Relaxed structures from a DFT study of Cl on O's site in a stack of monoclinic HfO2(010) between Pt(111) electrodes

They can include metastable forms and reference structures, such as a clean host or a free molecule. Learned potentials proposed many of the starting structures, and made any amorphous part.

A periodic cell (ClHf56O111Pt80), relaxed in r2SCAN:
248
Lattice="10.9768 0 0 3.1423 9.7328 0 -0.1696 0.1661 30.4492" pbc="T T T"
Pt 10.313 2.303 0.049
Pt 9.076 4.788 0.04
Pt 10.592 7.235 0.034
Pt 6.675 9.642 0.009
Pt 9.36 9.608 0.02
Pt 7.576 2.177 0.059
Pt 5.168 7.132 0.105
Pt 12.023 9.561 0.066
Pt 3.822 9.655 0.116
Pt 2.377 7.167 0.188
Pt 3.489 1.468 2.249
Pt 2.204 3.907 2.227
Pt 4.944 3.867 2.232
Pt 0.748 1.506 2.322
Pt 7.708 3.867 2.303
Pt 10.45 3.905 2.318
Pt 3.734 6.303 2.306
Pt 6.475 6.308 2.271
Pt 9.199 6.33 2.332
Pt 5.18 8.804 2.317
Pt 6.189 1.442 2.358
Pt 8.965 1.451 2.433
Pt 11.942 6.354 2.382
Pt 7.927 8.753 2.36
Pt 10.658 8.781 2.441
Pt 13.413 8.778 2.444
Pt 3.576 3.035 4.503
Pt 5.079 5.473 4.535
Pt 7.823 5.496 4.543
Pt 2.111 0.613 4.619
Pt 4.845 0.606 4.636
Pt 6.331 3.02 4.562
Pt 11.82 3.045 4.602
Pt 9.088 3.054 4.636
Pt 2.363 5.486 4.572
Pt 10.592 5.505 4.612
Pt 6.534 7.918 4.582
Pt 9.301 7.934 4.641
Pt 7.61 0.614 4.749
Pt 10.35 0.614 4.722
Pt 3.815 7.923 4.664
Pt 12.068 7.928 4.708
Pt 6.499 4.668 6.747
Pt 4.939 2.184 6.835
Pt 3.706 4.66 6.779
Pt 9.248 4.673 6.827
Pt 2.21 2.183 6.876
Pt 7.744 2.225 6.929
Pt 11.947 4.673 6.851
Pt 5.188 7.097 6.859
Pt 7.963 7.068 6.853
Pt 10.696 7.125 6.929
Pt 6.616 9.452 6.926
Pt 10.443 2.191 6.983
Pt 2.473 7.101 7
Pt 3.883 9.498 6.993
Pt 9.362 9.514 7.002
Pt 12.126 9.51 7.092
Pt 2.395 3.868 9.038
Pt 5.12 3.867 8.967
Pt 3.537 1.283 9.142
Pt 7.902 3.852 9.073
Pt 6.533 6.235 9.119
Pt 0.743 1.24 9.221
Pt 6.358 1.444 9.168
Pt 3.812 6.315 9.24
Pt 10.616 3.851 9.259
Pt 9.397 6.288 9.28
Pt 12.069 6.281 9.269
Pt 7.929 8.55 9.255
Pt 10.746 8.719 9.333
Pt 5.206 8.607 9.501
Pt 13.471 8.651 9.549
Pt 9.052 1.384 9.621
O 6.388 1.854 11.147
O 2.341 3.787 11.065
O 3.595 1.035 11.179
O 0.9 1.386 11.27
O 4.209 6.122 11.262
Cl 8.012 4.583 11.353
O 7.779 8.003 11.429
O 10.303 8.86 11.429
Hf 11.446 3.236 11.685
Hf 6.138 6.451 11.861
Hf 12.377 8.749 11.926
Hf 5.325 0.298 11.955
Hf 9.529 7.015 12.237
Hf 5.245 9.783 12.223
Hf 7.978 2.207 12.392
Hf 3.469 4.649 12.459
O 11.666 7.089 12.711
O 10.004 2.448 12.917
O 5.508 4.803 12.953
O 3.025 9.007 13.2
O 5.402 7.826 13.264
O 3.817 0.113 13.374
O 8.541 0.431 13.362
O 1.438 4.087 13.376
O 7.713 6.508 13.44
O 6.205 1.549 13.499
O 10.036 5.423 13.47
O 3.848 3.01 13.607
O 9.275 8.55 13.67
O 1.458 1.248 13.758
O 3.007 6.051 13.797
O 7.746 3.492 13.916
Hf 10.439 1.039 14.399
Hf 11.927 5.844 14.409
Hf 5.703 3.413 14.506
Hf 7.287 8.264 14.548
Hf 3.819 7.587 14.825
Hf 2.309 2.701 14.944
Hf 8.548 5.11 14.917
Hf 6.988 0.247 14.992
O 12.75 7.481 15.423
O 11.21 2.542 15.562
O 6.489 4.985 15.577
O 8.187 9.726 15.73
O 8.88 0.815 15.898
O 5.723 8.097 15.899
O 4.205 3.248 16.049
O 1.828 4.494 15.997
O 10.461 5.668 15.954
O 3.401 9.351 15.953
O 6.527 2.024 16.078
O 8.11 6.885 16.059
O 2.624 1.29 16.377
O 8.865 3.772 16.437
O 4.121 6.237 16.379
O 10.473 8.558 16.386
Hf 12.478 8.74 17.019
Hf 4.631 1.442 17.107
Hf 10.9 3.885 17.057
Hf 6.169 6.314 17.073
Hf 8.079 2.232 17.522
Hf 3.36 4.666 17.49
Hf 9.649 7.059 17.516
Hf 4.93 9.51 17.483
O 11.705 7.183 18.117
O 10.099 2.343 18.157
O 5.378 4.798 18.175
O 6.939 9.643 18.19
O 1.466 4.068 18.517
O 3.034 8.935 18.494
O 8.511 0.406 18.579
O 6.16 1.636 18.584
O 3.811 2.854 18.632
O 10.089 5.282 18.623
O 7.724 6.501 18.552
O 5.371 7.72 18.593
O 1.47 1.127 18.963
O 7.733 3.567 19.001
O 3.045 5.992 19.003
O 9.338 8.416 19.001
Hf 10.421 0.985 19.636
Hf 11.994 5.865 19.648
Hf 5.709 3.443 19.668
Hf 7.294 8.294 19.66
Hf 6.977 0.243 20.087
Hf 2.28 2.652 20.081
Hf 8.548 5.108 20.106
Hf 3.842 7.538 20.076
O 11.238 2.511 20.739
O 12.779 7.425 20.73
O 6.523 4.966 20.771
O 8.102 9.831 20.757
O 8.88 0.809 21.095
O 4.185 3.251 21.128
O 10.455 5.706 21.122
O 5.757 8.11 21.107
O 1.818 4.457 21.177
O 8.103 6.895 21.23
O 3.409 9.338 21.182
O 6.519 2.024 21.257
O 8.895 3.716 21.53
O 2.637 1.298 21.562
O 4.17 6.189 21.555
O 10.425 8.649 21.61
Hf 10.886 3.878 22.212
Hf 6.186 6.336 22.248
Hf 12.469 8.774 22.237
Hf 4.645 1.455 22.268
Hf 3.346 4.643 22.645
Hf 8.065 2.203 22.702
Hf 9.651 7.122 22.694
Hf 4.947 9.513 22.667
O 10.093 2.355 23.338
O 5.339 4.827 23.364
O 11.676 7.238 23.355
O 7.012 9.637 23.367
O 3.799 2.86 23.729
O 1.438 4.062 23.706
O 10.072 5.291 23.71
O 7.741 6.59 23.744
O 5.377 7.717 23.731
O 3.032 8.912 23.68
O 8.499 0.418 23.772
O 6.171 1.613 23.851
O 7.676 3.66 24.011
O 1.509 1.117 24.148
O 2.985 6.004 24.111
O 9.418 8.384 24.338
Hf 10.434 0.981 24.799
Hf 5.682 3.448 24.807
Hf 11.962 5.839 24.787
Hf 7.355 8.359 24.881
Hf 8.514 5.152 25.17
Hf 3.883 7.476 25.195
Hf 2.308 2.68 25.285
Hf 7.049 0.225 25.452
O 6.559 4.956 25.873
O 11.286 2.42 25.966
O 12.859 7.185 26.138
O 8.179 9.821 26.058
O 8.931 0.709 26.213
O 4.203 3.127 26.215
O 10.355 5.678 26.178
O 5.755 8.117 26.189
O 3.419 9.213 26.246
O 8.921 3.539 26.318
O 1.748 4.418 26.368
O 4.249 6.032 26.643
O 8.081 6.892 26.59
O 6.557 2.021 26.709
O 2.609 1.331 26.772
O 10.594 8.525 27.074
Hf 10.7 3.794 27.329
Hf 6.2 6.302 27.424
Hf 4.566 1.523 27.465
Hf 12.667 8.956 27.488
Hf 4.994 9.43 27.745
Hf 2.621 5.631 27.808
Hf 9.787 6.828 27.917
Hf 7.769 3.164 27.986
O 6.319 4.561 28.396
O 8.944 4.952 28.364
O 11.496 5.446 28.371
O 6.903 9.619 28.446
O 9.702 2.475 28.487
O 2.231 7.388 28.618
O 5.048 7.536 28.553
O 3.228 9.871 28.573
Pt 4.71 2.391 30.105
Pt 3.405 4.785 30.192
Pt 1.976 2.469 30.297
Pt 6.085 4.752 30.439
Pt 11.699 4.913 30.441
Pt 7.747 7.354 30.359
